Relaxed point defects in Ti2Sn3O10 (Cmm2)

Each is one defect in a periodic cell, named by the atoms that it adds and removes. Nearby atoms may have rearranged, and its site needn't be the most stable one. Unless it was free, the lattice is the bulk crystal's, which may come from another functional.

Rh in place of one Sn atom (O80RhSn23Ti16, charge -2, atomic moments summing to 0.9 μB), loosely relaxed in r2SCAN:
120
Lattice="6.6335 -6.6432 0 -6.6335 -6.6432 0 0 0 -15.5515" pbc="T T T"
Ti -0.003 -13.241 -15.514
Ti -3.277 -9.959 -15.538
Ti 3.266 -9.958 -15.537
Ti -0.003 -6.682 -15.511
O -0.004 -12 -14.041
Rh -0.005 -9.962 -14.031
O -3.326 -8.712 -14.039
O 3.317 -8.712 -14.039
O -0.003 -7.923 -14.042
Sn -3.32 -6.64 -14.035
Sn 3.313 -6.64 -14.034
O -0.005 -5.397 -14.041
O -3.315 -4.568 -14.038
O 3.308 -4.568 -14.038
Sn -0.004 -3.318 -14.034
O -0.004 -1.239 -14.041
Ti -0.003 -13.243 -12.564
Ti -0.003 -6.679 -12.562
Ti -3.27 -9.964 -12.543
O -1.355 -9.961 -12.509
O 1.348 -9.962 -12.509
Ti 3.267 -9.965 -12.543
O -4.662 -6.632 -12.494
O -1.978 -6.648 -12.493
O 1.971 -6.647 -12.493
O 4.655 -6.633 -12.493
O -1.359 -3.318 -12.493
O 1.349 -3.319 -12.495
O -0.003 -12.009 -10.982
Sn -0.001 -9.961 -10.961
O -3.311 -8.688 -10.985
O 3.303 -8.688 -10.984
O -0.002 -7.913 -10.982
O -0.003 -5.367 -10.99
O -3.33 -4.593 -10.985
O 3.324 -4.593 -10.985
O -0.002 -1.269 -10.988
Sn -3.321 -6.641 -10.935
Sn 3.313 -6.641 -10.935
Sn -0.002 -3.318 -10.948
Sn -3.318 -9.961 -9.373
Sn 3.315 -9.961 -9.372
Sn -0.003 -6.627 -9.378
Sn -0.003 -0.008 -9.378
O -1.271 -9.962 -9.314
O 1.268 -9.963 -9.313
O -4.588 -6.643 -9.307
O -2.052 -6.636 -9.309
O 2.046 -6.635 -9.307
O 4.582 -6.644 -9.309
O -1.273 -3.319 -9.308
O 1.269 -3.32 -9.308
O -0.004 -11.962 -7.767
Ti -0.003 -9.962 -7.814
O -3.317 -8.638 -7.763
O 3.312 -8.637 -7.763
O -0.003 -7.962 -7.767
Ti -3.32 -6.641 -7.804
Ti 3.314 -6.641 -7.804
O -0.003 -5.315 -7.759
O -3.321 -4.643 -7.763
O 3.317 -4.642 -7.763
Ti -0.002 -3.319 -7.807
O -0.003 -1.323 -7.76
O -1.326 -9.961 -6.373
O 1.32 -9.962 -6.371
O -4.644 -6.639 -6.374
O -1.995 -6.642 -6.374
O 1.989 -6.641 -6.374
O 4.638 -6.64 -6.373
O -1.331 -3.318 -6.373
O 1.325 -3.319 -6.373
Ti -0.003 -13.278 -6.338
Ti -3.318 -9.962 -6.337
Ti 3.312 -9.962 -6.337
Ti -0.003 -6.647 -6.337
O -0.003 -12.017 -4.804
Sn -0.004 -9.961 -4.784
O -3.318 -8.692 -4.811
O 3.31 -8.692 -4.81
O -0.003 -7.906 -4.803
Sn -3.321 -6.64 -4.793
Sn 3.312 -6.64 -4.793
O -0.004 -5.369 -4.812
O -3.323 -4.588 -4.81
O 3.316 -4.588 -4.81
Sn -0.005 -3.318 -4.792
O -0.003 -1.268 -4.812
O -1.291 -9.96 -3.177
O 1.282 -9.962 -3.176
Sn 3.311 -9.961 -3.164
O -4.607 -6.643 -3.188
O -2.035 -6.637 -3.19
Sn -0.004 -6.626 -3.156
O 2.026 -6.636 -3.189
O 4.599 -6.644 -3.189
O -1.295 -3.316 -3.187
O 1.285 -3.318 -3.187
Sn 3.313 -3.318 -3.164
Sn -0.004 -0.01 -3.157
Sn -3.321 -6.638 -1.582
Sn 3.312 -6.637 -1.583
Sn -0.005 -3.318 -1.567
O -0.005 -12.012 -1.541
Sn -0.006 -9.96 -1.547
O -3.312 -8.688 -1.539
O 3.303 -8.688 -1.538
O -0.004 -7.91 -1.54
O -0.005 -5.367 -1.538
O -3.329 -4.59 -1.539
O 3.322 -4.59 -1.54
O -0.004 -1.268 -1.538
O -1.356 -9.961 -0.003
O 1.345 -9.962 -0.004
O -4.662 -6.632 -0.025
O -1.979 -6.648 -0.025
O 1.972 -6.646 -0.024
O 4.654 -6.633 -0.025
O -1.36 -3.317 -0.022
O 1.35 -3.318 -0.022

N in place of one O atom (NO79Sn24Ti16, charge +1), loosely relaxed in r2SCAN:
120
Lattice="6.6335 -6.6432 0 -6.6335 -6.6432 0 0 0 -15.5515" pbc="T T T"
O -3.313 -8.726 -14.053
O 0.006 -12.046 -14.043
Sn 0.007 -9.969 -14.042
O 3.317 -8.736 -14.042
O 0.004 -7.892 -14.044
Sn 3.319 -6.659 -14.047
Sn -3.305 -6.647 -14.044
O 0.008 -5.403 -14.042
O -3.314 -4.577 -14.041
O 3.316 -4.578 -14.05
Sn 0.001 -3.325 -14.037
O 0.01 -1.249 -14.047
Ti -3.32 -9.955 -12.593
Ti -3.319 -3.365 -12.55
Ti 0.004 -0.005 -12.552
O -1.35 -9.955 -12.505
O 1.352 -9.978 -12.496
O -4.657 -6.662 -12.506
O -1.966 -6.666 -12.496
O 1.977 -6.666 -12.507
O 4.679 -6.673 -12.521
Ti 0.017 -6.646 -12.547
O -1.348 -3.326 -12.498
O 1.351 -3.316 -12.497
O 3.327 -4.657 -11.088
O -0.003 -12.006 -11.001
O -3.326 -8.737 -10.989
O 3.323 -8.701 -11.003
O 0.033 -7.919 -11.005
Sn 3.35 -6.684 -10.957
O 0.012 -5.369 -10.999
O -3.303 -4.604 -10.99
O 0.002 -1.263 -10.989
Sn -0.014 -9.961 -10.939
Sn -3.318 -6.676 -10.946
Sn -0.007 -3.312 -10.934
Sn 3.301 -3.48 -9.488
Sn 3.304 -9.933 -9.391
Sn 0.047 -6.654 -9.389
Sn -6.585 -6.624 -9.372
O 1.251 -9.966 -9.314
O -1.315 -9.921 -9.302
O -2.009 -6.732 -9.339
O -4.538 -6.61 -9.315
O 2.086 -6.595 -9.324
O 4.609 -6.576 -9.31
O -1.278 -3.343 -9.309
O 1.289 -3.292 -9.307
Ti -0.001 -9.954 -7.792
O 3.316 -8.6 -7.786
O 0.035 -7.96 -7.771
Ti 3.334 -6.642 -7.81
Ti -3.166 -6.41 -7.841
O 0.005 -5.32 -7.8
O -3.34 -4.567 -7.756
O 3.303 -4.5 -7.758
Ti -0.019 -3.359 -7.792
O -0.049 -1.345 -7.799
O 0.044 -11.967 -7.73
O -3.848 -8.17 -7.135
N -4.532 -7.044 -6.512
O -1.372 -9.91 -6.406
O 1.319 -9.922 -6.381
O -1.91 -6.553 -6.372
O 2.023 -6.601 -6.387
O 4.629 -6.621 -6.379
O -1.351 -3.318 -6.376
Ti -0.02 -0.081 -6.368
Ti 3.305 -9.864 -6.28
Ti 0.023 -6.641 -6.323
O 1.275 -3.382 -6.337
Ti 3.254 -3.297 -6.226
O 0.1 -12.038 -4.871
Sn -0.027 -9.979 -4.804
O 3.325 -8.675 -4.79
O 0.009 -7.921 -4.819
Sn -3.291 -6.657 -4.798
Sn 3.316 -6.615 -4.786
O 0.031 -5.383 -4.797
O -3.355 -4.588 -4.847
O 3.29 -4.565 -4.792
Sn -0.034 -3.338 -4.767
O -0.049 -1.286 -4.802
O -3.256 -8.713 -4.714
O -1.289 -10.027 -3.183
O 1.281 -9.959 -3.2
Sn 0.008 -6.654 -3.165
Sn -6.617 -6.635 -3.184
O -4.592 -6.648 -3.185
O -2.019 -6.615 -3.188
O 2.038 -6.648 -3.184
O 4.617 -6.593 -3.199
Sn -3.336 -3.36 -3.159
O -1.315 -3.353 -3.175
O 1.279 -3.316 -3.172
Sn 3.311 -3.327 -3.118
Sn 0.005 -9.975 -1.585
Sn 3.333 -6.66 -1.587
Sn -3.309 -6.646 -1.584
Sn -0.009 -3.326 -1.577
O 0.018 -12.023 -1.536
O -3.3 -8.695 -1.512
O 3.325 -8.707 -1.543
O -0.007 -7.925 -1.539
O 0.008 -5.38 -1.528
O -3.328 -4.602 -1.522
O 3.309 -4.608 -1.514
O -0.011 -1.271 -1.544
O -1.346 -9.979 -0.027
O 1.353 -9.962 -0.028
Ti 3.316 -9.954 -0.007
O -4.659 -6.656 -0.025
O 1.974 -6.662 -0.035
O 4.67 -6.654 -0.029
O -1.961 -6.645 -0.027
Ti 0.006 -6.648 -0.01
O -1.35 -3.325 -0.021
O 1.35 -3.323 -0.025
Ti 3.319 -3.338 -0.013
Ti 0.01 -0.009 -0.017

N in place of one O atom (NO79Sn24Ti16, atomic moments summing to 0.7 μB), loosely relaxed in r2SCAN:
120
Lattice="6.6335 -6.6432 0 -6.6335 -6.6432 0 0 0 -15.5515" pbc="T T T"
Ti -3.317 -9.958 -15.546
Ti 3.317 -9.962 -15.546
Ti 0.01 -6.637 -15.547
O -0.004 -12.037 -14.031
Sn -0.001 -9.961 -14.031
O -3.318 -8.715 -14.033
O 3.317 -8.716 -14.034
O 0.004 -7.884 -14.032
Sn -3.318 -6.638 -14.023
Sn 3.325 -6.638 -14.028
O 0.002 -5.392 -14.033
O -3.316 -4.561 -14.034
O 3.319 -4.56 -14.035
Sn -0.001 -3.315 -14.031
O -0.002 -1.239 -14.029
Ti 0 -13.283 -12.53
Ti -3.317 -9.959 -12.525
O -1.35 -9.958 -12.493
O 1.349 -9.96 -12.495
Ti 3.317 -9.959 -12.526
O -4.666 -6.637 -12.489
O -1.966 -6.638 -12.493
Ti 0.003 -6.638 -12.527
O 1.97 -6.637 -12.496
O 4.665 -6.638 -12.488
O -1.349 -3.316 -12.493
O 1.349 -3.317 -12.495
O -0.001 -12.008 -10.994
O -3.318 -8.688 -10.996
O 3.315 -8.687 -10.995
O 0.002 -7.909 -10.995
O 0.001 -5.366 -10.996
O -3.317 -4.587 -10.994
O 3.316 -4.587 -10.994
O 0 -1.266 -10.993
Sn 0.001 -9.959 -10.932
Sn -3.314 -6.637 -10.933
Sn 3.312 -6.637 -10.931
Sn 0 -3.316 -10.932
Sn 0 -13.279 -9.369
Sn -3.317 -9.958 -9.368
Sn 3.317 -9.958 -9.368
Sn 0.001 -6.636 -9.368
O -1.271 -9.957 -9.315
O 1.271 -9.96 -9.314
O -4.586 -6.637 -9.317
O -2.045 -6.638 -9.317
O 2.046 -6.637 -9.314
O 4.586 -6.638 -9.316
O -1.271 -3.317 -9.315
O 1.271 -3.316 -9.314
O -0.005 -11.956 -7.768
Ti -0.001 -9.961 -7.799
O -3.318 -8.635 -7.766
O 3.317 -8.635 -7.764
O 0.003 -7.963 -7.767
Ti -3.321 -6.638 -7.805
Ti 3.326 -6.639 -7.801
O 0.001 -5.313 -7.766
O -3.316 -4.641 -7.766
O 3.319 -4.64 -7.764
Ti -0.001 -3.31 -7.799
O -0.004 -1.32 -7.77
O -1.325 -9.953 -6.379
O 1.326 -9.965 -6.378
O -4.641 -6.636 -6.393
O -1.984 -6.639 -6.389
O 1.991 -6.636 -6.385
O 4.637 -6.639 -6.38
O -1.326 -3.319 -6.378
O 1.326 -3.312 -6.379
Ti 0.006 -13.278 -6.335
Ti -3.316 -9.958 -6.342
Ti 3.318 -9.961 -6.341
Ti 0.011 -6.635 -6.344
O -0.022 -12.006 -4.823
Sn 0 -9.954 -4.796
O -3.314 -8.697 -4.804
O 3.31 -8.685 -4.811
O 0.014 -7.906 -4.812
Sn -3.278 -6.638 -4.814
Sn 3.305 -6.637 -4.801
O 0.01 -5.366 -4.813
O -3.31 -4.578 -4.804
O 3.315 -4.59 -4.812
Sn 0.001 -3.317 -4.796
O -0.018 -1.267 -4.821
O -1.283 -9.961 -3.181
O 1.292 -9.983 -3.181
Sn 3.324 -9.942 -3.168
N -4.621 -6.634 -3.185
O -1.997 -6.639 -3.179
Sn 0.013 -6.635 -3.169
O 2.03 -6.634 -3.18
O 4.58 -6.639 -3.181
Sn 6.575 -6.636 -3.17
O -1.283 -3.31 -3.182
O 1.292 -3.299 -3.182
Sn 3.324 -3.332 -3.169
Sn 0 -9.955 -1.579
Sn -3.282 -6.638 -1.561
Sn 3.308 -6.637 -1.571
Sn 0 -3.316 -1.579
O -0.02 -12.007 -1.515
O -3.313 -8.697 -1.531
O 3.311 -8.685 -1.524
O 0.014 -7.906 -1.523
O 0.01 -5.367 -1.521
O -3.309 -4.578 -1.531
O 3.315 -4.589 -1.524
O -0.015 -1.266 -1.517
O -1.348 -9.951 -0.018
O 1.349 -9.965 -0.019
Ti -6.627 -6.636 -0.004
O -4.663 -6.637 -0.008
O -1.962 -6.64 -0.005
O 1.97 -6.636 -0.009
O 4.662 -6.64 -0.018
O -1.348 -3.32 -0.019
O 1.349 -3.313 -0.019

N in place of one O atom (NO79Sn24Ti16, charge +3), loosely relaxed in r2SCAN:
120
Lattice="6.6335 -6.6432 0 -6.6335 -6.6432 0 0 0 -15.5515" pbc="T T T"
Ti 0.002 -13.27 -15.542
Ti 0.007 -6.66 -15.549
Ti 3.31 -3.335 -15.541
Sn -3.3 -6.635 -14.056
O -0.001 -12.033 -14.039
Sn 0.005 -9.953 -14.035
O -3.326 -8.718 -14.034
O 3.305 -8.714 -14.046
O 0.024 -7.875 -14.031
Sn 3.311 -6.641 -14.042
O 0.014 -5.389 -14.036
O -3.308 -4.558 -14.033
O 3.313 -4.565 -14.032
Sn 0.004 -3.314 -14.027
O 0.016 -1.235 -14.034
Ti -3.324 -9.946 -12.565
Ti -6.621 -6.644 -12.563
Ti 0.042 -6.602 -12.561
Ti -3.322 -3.336 -12.562
O 1.353 -9.971 -12.487
O -1.357 -9.936 -12.503
O 4.688 -6.655 -12.52
O -4.66 -6.62 -12.523
O -1.945 -6.645 -12.525
O 1.992 -6.62 -12.479
O -1.345 -3.282 -12.489
O 1.348 -3.312 -12.472
O -0.04 -11.97 -11.001
O -3.337 -8.695 -10.979
O 3.317 -8.659 -10.983
O 0.032 -7.916 -11.008
Sn -3.292 -6.632 -11.012
Sn 3.395 -6.641 -10.951
O -0.013 -5.349 -10.975
O -3.254 -4.563 -10.99
O 3.357 -4.617 -10.995
O 0.03 -1.23 -10.953
Sn -0.026 -9.941 -10.945
Sn -0.02 -3.286 -10.924
Sn 0.084 -13.185 -9.393
Sn 3.323 -9.912 -9.397
O -2.014 -6.709 -9.38
Sn 0.023 -6.678 -9.421
O -4.523 -6.508 -9.406
Sn 3.295 -3.361 -9.419
O 1.252 -9.97 -9.296
O -1.305 -9.896 -9.262
O 2.069 -6.605 -9.323
O 1.267 -3.33 -9.287
O 4.646 -6.674 -9.225
O -1.247 -3.211 -9.237
Ti -3.195 -6.442 -7.956
Ti 3.231 -6.664 -7.864
Ti 0.025 -9.896 -7.807
O 3.26 -8.605 -7.757
O 0.011 -7.943 -7.761
O -0.056 -5.369 -7.802
O -3.33 -4.594 -7.77
O 3.318 -4.591 -7.776
Ti 0.046 -3.535 -7.779
O 0.036 -11.986 -7.699
O -3.675 -8.505 -7.553
O 0.677 -1.186 -7.56
N -4.642 -7.552 -7.092
O -1.362 -9.957 -6.372
O 1.306 -9.928 -6.359
O -2.058 -6.645 -6.39
O 1.97 -6.611 -6.357
O -1.318 -3.23 -6.416
Ti 3.309 -9.908 -6.296
Ti -0.005 -6.677 -6.26
O 4.577 -6.646 -6.338
O 1.314 -3.474 -6.332
Ti 6.368 -6.521 -6.231
Ti 3.317 -3.468 -6.228
O -3.366 -4.649 -4.875
O 0.038 -12.005 -4.819
Sn -0.024 -9.935 -4.779
O -3.34 -8.722 -4.799
O 3.304 -8.721 -4.801
O -0.023 -7.888 -4.8
O -0.056 -5.375 -4.812
O 3.322 -4.623 -4.758
Sn -0.02 -3.3 -4.782
O 0.022 -1.238 -4.837
Sn -3.234 -6.703 -4.746
Sn 3.242 -6.678 -4.738
O -1.307 -9.967 -3.191
O 1.276 -9.964 -3.201
O -2.018 -6.655 -3.154
O 2.006 -6.652 -3.155
O 4.604 -6.654 -3.207
O -4.596 -6.647 -3.221
Sn -3.337 -3.376 -3.153
O -1.313 -3.325 -3.2
O 1.268 -3.326 -3.185
Sn -0.006 -6.604 -3.119
Sn 3.295 -3.306 -3.113
Sn 0.006 -0.035 -3.137
Sn -0.01 -9.967 -1.579
Sn 3.337 -6.653 -1.569
Sn -3.332 -6.645 -1.564
Sn -0.019 -3.319 -1.568
O 0.003 -12.022 -1.547
O -3.33 -8.685 -1.513
O 3.317 -8.707 -1.546
O -0.001 -7.912 -1.527
O -0.007 -5.357 -1.511
O -3.324 -4.609 -1.531
O 3.317 -4.599 -1.522
O 0.001 -1.278 -1.524
O -1.351 -9.965 -0.02
O 1.347 -9.965 -0.029
Ti 3.314 -9.935 -0.003
O -4.671 -6.634 -0.02
O -1.96 -6.648 -0.03
O 1.972 -6.647 -0.031
O 4.673 -6.644 -0.018
O -1.355 -3.309 -0.011
O 1.347 -3.321 -0.018

N in place of one O atom (NO79Sn24Ti16, charge +2, atomic moments summing to 0.8 μB), loosely relaxed in r2SCAN:
120
Lattice="6.6335 -6.6432 0 -6.6335 -6.6432 0 0 0 -15.5515" pbc="T T T"
O 0.009 -12.043 -14.043
Sn 0.009 -9.966 -14.04
O -3.308 -8.723 -14.049
O 3.319 -8.733 -14.044
O 0.007 -7.887 -14.039
Sn 3.317 -6.656 -14.05
Sn -3.298 -6.644 -14.043
O 0.011 -5.4 -14.042
O -3.309 -4.574 -14.043
O 3.317 -4.574 -14.044
Sn 0.003 -3.323 -14.037
O 0.011 -1.245 -14.044
Ti -3.316 -9.949 -12.593
Ti -6.628 -6.642 -12.558
Ti 0.023 -6.639 -12.553
Ti -3.314 -3.367 -12.563
O -1.348 -9.954 -12.501
O 1.356 -9.978 -12.495
O -4.659 -6.653 -12.514
O -1.961 -6.656 -12.496
O 1.983 -6.655 -12.505
O 4.687 -6.661 -12.529
O -1.343 -3.322 -12.494
O 1.356 -3.309 -12.496
O 3.332 -4.65 -11.074
O 0.001 -12.004 -10.985
O -3.326 -8.727 -10.983
O 3.326 -8.68 -11.012
O 0.04 -7.916 -11.002
Sn -3.329 -6.666 -10.969
Sn 3.37 -6.667 -10.971
O 0.023 -5.357 -10.991
O -3.303 -4.594 -10.984
O 0.01 -1.255 -10.979
Sn -0.007 -9.959 -10.942
Sn 0.004 -3.303 -10.934
Sn 3.305 -3.465 -9.485
Sn 3.308 -9.9 -9.412
O -1.997 -6.726 -9.377
Sn 0.048 -6.65 -9.399
Sn -6.581 -6.626 -9.364
O 1.254 -9.952 -9.305
O -1.309 -9.916 -9.292
O -4.528 -6.612 -9.308
O 2.086 -6.594 -9.328
O 4.607 -6.587 -9.292
O -1.27 -3.308 -9.303
O 1.293 -3.276 -9.287
Ti -3.122 -6.347 -7.919
Ti -0.002 -9.942 -7.8
O 3.306 -8.587 -7.78
O 0.024 -7.948 -7.766
Ti 3.284 -6.671 -7.847
O -0.025 -5.319 -7.8
O -3.322 -4.542 -7.792
O 3.302 -4.511 -7.766
Ti -0.027 -3.358 -7.795
O -0.023 -1.317 -7.753
O 0.055 -11.968 -7.717
O -3.806 -8.214 -7.158
N -4.419 -7.158 -6.608
O -1.375 -9.93 -6.399
O 1.321 -9.921 -6.38
O -1.972 -6.57 -6.382
O 2.007 -6.597 -6.378
O -1.356 -3.309 -6.375
Ti 3.294 -9.892 -6.267
Ti 6.448 -6.673 -6.345
Ti 0.023 -6.636 -6.314
O 4.595 -6.601 -6.349
O 1.293 -3.391 -6.346
Ti 3.269 -3.407 -6.194
O 0.082 -12.032 -4.865
O -3.372 -4.624 -4.864
Sn -0.027 -9.969 -4.8
O 3.317 -8.698 -4.794
O -0.007 -7.909 -4.823
Sn -3.267 -6.695 -4.759
Sn 3.272 -6.652 -4.759
O 0.006 -5.381 -4.803
O 3.293 -4.602 -4.758
Sn -0.025 -3.328 -4.774
O -0.016 -1.27 -4.826
O -3.265 -8.739 -4.726
O -1.29 -10.018 -3.184
O 1.284 -9.96 -3.207
O -4.592 -6.659 -3.196
O 2.024 -6.658 -3.166
Sn -6.621 -6.637 -3.177
O -2.017 -6.627 -3.169
Sn 0.002 -6.647 -3.154
O 4.609 -6.625 -3.205
Sn -3.335 -3.376 -3.154
O -1.315 -3.345 -3.19
O 1.28 -3.322 -3.179
Sn 3.312 -3.32 -3.096
Sn 0.007 -9.975 -1.584
Sn 3.338 -6.663 -1.578
Sn -3.318 -6.648 -1.572
Sn -0.01 -3.323 -1.579
O 0.019 -12.023 -1.542
O -3.305 -8.691 -1.503
O 3.325 -8.711 -1.547
O -0.007 -7.924 -1.536
O 0.004 -5.375 -1.529
O -3.328 -4.609 -1.526
O 3.315 -4.612 -1.512
O -0.004 -1.271 -1.547
O -1.344 -9.979 -0.025
O 1.355 -9.962 -0.029
Ti 3.319 -9.945 -0.009
Ti -6.623 -6.652 -0.013
O -4.66 -6.652 -0.019
O 1.974 -6.661 -0.036
O 4.674 -6.654 -0.027
O -1.96 -6.644 -0.026
Ti 0.007 -6.65 -0.01
O -1.349 -3.321 -0.023
O 1.351 -3.323 -0.026
Ti 3.32 -3.341 -0.003

N in place of one O atom (NO159Sn48Ti32, charge -1), loosely relaxed in r2SCAN:
240
Lattice="0 13.2865 0 -13.267 6.6432 0 0 0 15.5515" pbc="T T T"
Ti -3.312 3.322 0.001
O -11.31 6.644 -0.001
Ti -3.312 9.965 0.001
Ti -13.262 13.287 0.001
Ti -6.629 13.287 -0.001
O -0.008 1.248 1.53
O -3.318 2.08 1.518
Sn -6.628 3.321 1.521
O -3.319 4.568 1.517
O -6.638 5.399 1.514
Sn -9.948 6.644 1.511
Sn -3.32 6.644 1.52
O -6.638 7.887 1.513
O -9.944 8.724 1.517
O -3.319 8.72 1.518
Sn -13.263 9.961 1.521
Sn -6.629 9.964 1.521
O -9.946 11.217 1.522
O -3.318 11.208 1.518
O -13.265 12.042 1.516
O -6.627 12.043 1.516
O -0.008 12.039 1.529
Sn -9.948 13.287 1.521
Sn -3.32 13.287 1.523
O -13.265 14.532 1.516
O -6.626 14.53 1.517
O -9.944 15.357 1.523
Sn -13.263 16.613 1.521
O -9.944 17.85 1.517
Ti 0.001 0.001 3.014
Ti -3.313 3.323 3.023
Ti -6.637 6.643 3.019
Ti 0.001 6.644 3.023
Ti -9.947 9.967 3.02
Ti -3.313 9.965 3.023
Ti -6.635 13.286 3.023
Ti -9.947 16.607 3.02
O -5.284 3.323 3.059
O -1.346 3.328 3.058
O -11.294 6.644 3.057
O -8.604 6.644 3.055
O -4.667 6.644 3.058
O -1.969 6.644 3.057
O -11.917 9.968 3.059
O -7.976 9.966 3.058
O -5.284 9.964 3.059
O -1.347 9.959 3.058
O -11.299 13.287 3.058
O -8.599 13.286 3.059
O -4.666 13.287 3.06
O -1.974 13.287 3.061
O -11.918 16.606 3.059
O -7.976 16.607 3.058
O -0.001 1.273 4.555
O -3.317 2.052 4.553
Sn -6.633 3.323 4.624
O -3.319 4.596 4.553
O -6.635 5.373 4.554
O -0.001 5.372 4.554
Sn -9.952 6.644 4.627
Sn -3.318 6.644 4.623
O -6.634 7.914 4.553
O -0.001 7.916 4.554
O -9.947 8.696 4.553
O -3.318 8.692 4.554
Sn -13.265 9.964 4.624
Sn -6.633 9.963 4.624
O -9.947 11.239 4.554
O -3.318 11.236 4.553
O -6.631 12.014 4.553
O -0.002 12.015 4.555
Sn -9.95 13.287 4.623
Sn -3.315 13.287 4.624
O -6.631 14.56 4.553
O -9.946 15.335 4.554
Sn -13.265 16.611 4.624
O -9.947 17.878 4.553
Sn 0.001 0.001 6.181
O -5.359 3.325 6.236
Sn -3.316 3.324 6.181
O -1.274 3.329 6.234
O -11.221 6.644 6.239
O -8.678 6.644 6.237
Sn -6.638 6.644 6.184
O -4.592 6.644 6.237
O -2.047 6.644 6.237
Sn -0.001 6.644 6.183
O -11.993 9.969 6.236
Sn -9.948 9.967 6.183
O -7.903 9.967 6.237
O -5.359 9.963 6.236
Sn -3.316 9.964 6.181
O -1.274 9.958 6.234
O -11.223 13.287 6.235
O -8.675 13.287 6.234
Sn -6.634 13.287 6.18
O -4.592 13.287 6.233
O -2.049 13.288 6.238
O -11.993 16.607 6.236
Sn -9.948 16.607 6.183
O -7.903 16.607 6.237
O -0.011 1.329 7.773
O -3.32 2.001 7.784
Ti -6.632 3.323 7.754
O -3.321 4.648 7.784
O -6.641 5.32 7.788
O 0.001 5.319 7.783
Ti -9.951 6.644 7.767
Ti -3.323 6.644 7.756
O -6.641 7.967 7.788
O 0.001 7.969 7.783
O -9.944 8.644 7.785
O -3.321 8.64 7.784
Ti -13.266 9.954 7.751
Ti -6.632 9.964 7.755
O -9.946 11.298 7.778
O -3.32 11.288 7.784
O -6.626 11.964 7.784
O -0.01 11.959 7.774
Ti -9.948 13.287 7.753
Ti -3.319 13.288 7.754
O -6.626 14.61 7.783
O -9.946 15.277 7.778
Ti -13.265 16.621 7.751
O -9.944 17.93 7.785
O -11.287 6.644 9.147
Ti -0.001 0.002 9.225
O -5.307 3.321 9.174
Ti -3.315 3.323 9.21
O -1.328 3.335 9.166
O -8.643 6.644 9.201
Ti -6.653 6.643 9.221
O -4.643 6.644 9.171
O -1.992 6.644 9.171
O -11.944 9.968 9.172
Ti -9.948 9.967 9.214
O -7.949 9.98 9.169
O -5.307 9.968 9.174
Ti -3.315 9.966 9.21
O -1.328 9.952 9.166
Ti -13.263 13.288 9.204
O -11.273 13.287 9.172
O -8.62 13.287 9.172
Ti -6.627 13.288 9.21
O -4.638 13.287 9.182
O -2.003 13.288 9.157
O -11.944 16.608 9.172
Ti -9.948 16.607 9.214
O -7.948 16.593 9.168
O -0.049 1.281 10.699
O -3.309 2.054 10.74
O -3.318 4.592 10.74
O -6.615 5.371 10.734
O -0.001 5.376 10.738
O -6.615 7.917 10.733
O 0 7.913 10.738
O -9.908 8.727 10.712
O -3.318 8.696 10.74
O -9.952 11.242 10.743
O -3.309 11.234 10.74
O -6.625 12.019 10.741
O -0.053 12.007 10.698
O -6.625 14.556 10.741
O -9.952 15.333 10.743
O -9.904 17.848 10.71
Sn -6.633 3.321 10.759
Sn -0.004 3.324 10.756
Sn -9.989 6.645 10.799
Sn -3.316 6.644 10.755
Sn -6.633 9.966 10.759
Sn -0.004 9.965 10.756
Sn -9.946 13.287 10.759
Sn -3.296 13.287 10.762
O -5.341 3.318 12.37
Sn -3.313 3.323 12.382
O -1.288 3.331 12.37
Sn -13.221 6.644 12.383
N -11.242 6.634 12.37
O -8.613 6.646 12.372
Sn -6.622 6.645 12.383
O -4.599 6.644 12.369
O -2.028 6.644 12.37
O -11.981 9.963 12.369
Sn -9.951 9.955 12.381
O -7.919 9.97 12.37
O -5.341 9.969 12.37
Sn -3.313 9.965 12.382
O -1.288 9.957 12.371
Sn -13.265 13.288 12.38
O -11.238 13.287 12.368
O -8.653 13.287 12.368
Sn -6.623 13.287 12.381
O -4.588 13.287 12.371
O -1.996 13.288 12.371
O -11.98 16.612 12.368
Sn -9.951 16.622 12.381
O -7.919 16.604 12.37
Sn -9.989 6.644 13.941
O -3.309 2.054 14.024
Sn -6.633 3.321 13.973
Sn -0.001 3.323 13.975
O -3.317 4.591 14.024
O -6.615 5.37 14.03
O 0 5.376 14.024
Sn -3.316 6.644 13.976
O -6.614 7.917 14.031
O 0.001 7.912 14.024
O -3.317 8.696 14.024
Sn -6.633 9.966 13.973
Sn -0.001 9.965 13.975
O -9.951 11.242 14.018
O -3.31 11.233 14.024
O -6.626 12.019 14.022
Sn -9.946 13.287 13.969
Sn -3.295 13.287 13.974
O -6.626 14.555 14.021
O -9.951 15.333 14.017
O -0.046 1.281 14.065
O -9.911 8.726 14.051
O -0.049 12.007 14.066
O -9.906 17.848 14.053
Ti 0.001 0 15.535
O -5.28 3.318 15.531
O -1.349 3.341 15.537
O -8.613 6.644 15.507
Ti -6.649 6.642 15.541
O -4.665 6.643 15.532
O -1.967 6.644 15.533
O -1.349 9.947 15.537
O -11.918 9.971 15.531
Ti -9.944 9.966 15.545
O -7.971 9.981 15.535
O -5.281 9.969 15.531
O -11.297 13.287 15.531
O -8.598 13.287 15.531
O -4.664 13.287 15.526
O -1.979 13.288 15.547
O -11.917 16.604 15.531
Ti -9.944 16.607 15.545
O -7.97 16.591 15.536
